Relaxed surfaces of RhMo11Si24 (P1)

Miller indices refer to the conventional cell with roughly a = 8.0 Å, b = 9.2 Å, c = 8.0 Å, alpha = 106.6°, beta = 69.8°, gamma = 73.4°. A slab's termination, or an adsorbate's site, needn't be the most stable one. Unless it was free, the lattice is the bulk crystal's, which may come from another functional.

A (101) slab (22 Mo, 2 Rh and 48 Si atoms), relaxed in r2SCAN with the first 24 atoms held:
72
Lattice="9.1378 0 0 -4.5824 7.9667 0 0 0 25.7411" pbc="T T F"
Si 5.694 0.636 11.836
Si 1.155 0.657 11.829
Mo 3.408 2 11.85
Si 5.747 3.335 11.842
Mo -3.415 5.948 11.833
Si -1.142 7.283 11.806
Si 3.437 7.316 11.837
Mo -1.105 1.978 11.851
Si 1.162 3.313 11.86
Si -1.163 4.634 11.855
Si 3.39 4.622 11.85
Mo 1.104 5.97 11.852
Rh -2.256 7.893 13.881
Mo 6.855 0 14.039
Si 4.586 1.297 14.008
Si 6.853 2.673 14.041
Mo 4.565 3.986 14.035
Si -2.285 5.279 14.041
Si 2.283 5.288 14.043
Si 4.553 6.668 14.007
Si 0.005 1.301 14.084
Si 2.279 2.677 14.064
Mo -0.005 3.986 14.078
Si 0 6.644 14.069
Si 0.042 1.349 7.381
Si 4.614 1.387 7.393
Si 2.244 2.62 7.377
Si 6.807 2.616 7.41
Si -2.247 5.329 7.369
Si 2.329 5.332 7.411
Si -0.044 6.598 7.375
Si 4.521 6.562 7.395
Mo -0.001 3.973 7.588
Mo -2.293 7.958 7.583
Mo 2.277 7.958 7.577
Rh 4.565 3.973 7.746
Si 3.483 0.658 9.614
Si 8.042 0.652 9.612
Si -1.186 3.31 9.628
Si 1.185 4.635 9.628
Si -3.487 7.294 9.616
Si 1.094 7.295 9.609
Mo 1.159 1.994 9.661
Mo 5.712 1.985 9.71
Si 3.396 3.322 9.669
Si 5.74 4.626 9.661
Mo -1.16 5.952 9.653
Mo 3.421 5.963 9.71
Mo 1.177 1.948 16.185
Mo 5.676 1.984 16.18
Mo -1.18 6.01 16.184
Mo 3.455 5.979 16.181
Si 3.42 0.64 16.311
Si 8.029 0.619 16.261
Si 3.411 3.337 16.266
Si -1.194 3.359 16.255
Si 1.186 4.604 16.254
Si 5.725 4.628 16.261
Si -3.425 7.317 16.316
Si 1.098 7.341 16.256
Mo 3.423 2 18.322
Mo 7.986 1.992 18.263
Mo 1.143 5.969 18.262
Mo 5.708 5.96 18.324
Si 1.142 0.727 18.512
Si 5.721 0.727 18.474
Si 1.125 3.263 18.47
Si 5.694 3.257 18.48
Si -1.132 4.698 18.471
Si 3.436 4.705 18.484
Si -1.15 7.232 18.507
Si 3.411 7.233 18.477

A (101) slab (22 Mo, 2 Rh and 48 Si atoms), relaxed in r2SCAN with the first 24 atoms held:
72
Lattice="9.1378 0 0 -4.5824 7.9667 0 0 0 25.6571" pbc="T T F"
Si 3.366 0.673 11.689
Si 8.021 0.662 11.742
Mo 5.678 1.978 11.708
Si -1.199 3.337 11.732
Si 3.394 3.334 11.719
Si 1.185 4.656 11.734
Si 5.721 4.665 11.713
Mo 3.443 6.011 11.714
Si -3.404 7.33 11.716
Si 1.095 7.329 11.738
Mo 1.158 2.043 11.776
Mo -1.177 5.964 11.761
Si 1.098 0.663 13.926
Si 5.683 0.675 13.93
Mo 3.431 1.989 13.908
Mo 7.95 2.011 13.927
Si 5.704 3.323 13.881
Si 1.145 3.356 13.913
Si -1.18 4.643 13.911
Si 3.419 4.664 13.904
Mo 1.159 5.986 13.926
Mo 5.672 6.007 13.925
Si -1.127 7.342 13.918
Si 3.425 7.32 13.935
Si 5.624 3.362 7.202
Si 3.492 4.631 7.204
Si 1.176 0.647 7.323
Si 5.775 0.654 7.257
Si 1.085 3.358 7.306
Si -1.104 4.634 7.305
Si -1.198 7.344 7.321
Si 3.347 7.337 7.26
Mo 3.376 1.949 7.513
Mo -1.105 1.996 7.518
Mo -3.397 6.041 7.514
Mo 1.087 5.996 7.517
Si 4.629 1.326 9.472
Si 6.815 2.717 9.502
Si 2.258 2.751 9.512
Mo 4.559 3.996 9.545
Si -2.277 5.241 9.511
Si 2.305 5.278 9.503
Si 4.493 6.668 9.479
Rh 2.272 0.014 9.637
Mo 6.852 0.012 9.574
Si -0.006 1.329 9.569
Mo -0.008 3.996 9.615
Si -0.012 6.666 9.565
Rh 4.558 3.992 15.984
Mo 2.278 0.018 16.061
Mo 6.845 0.017 16.098
Si -0.039 1.293 16.148
Si 4.539 1.268 16.132
Si 2.276 2.694 16.08
Mo -0.014 4 16.064
Si -2.304 5.302 16.083
Si 0.008 6.707 16.144
Si 4.57 6.735 16.137
Si 6.899 2.688 16.159
Si 2.208 5.312 16.16
Mo 1.173 2.024 18.131
Mo 5.662 2.066 18.13
Mo 3.447 5.932 18.129
Mo -1.201 5.976 18.13
Si 3.46 3.362 18.31
Si 5.65 4.636 18.313
Si 3.369 0.658 18.352
Si 7.908 0.652 18.444
Si -1.091 3.353 18.376
Si 1.063 4.645 18.376
Si -3.396 7.342 18.354
Si 1.199 7.345 18.44
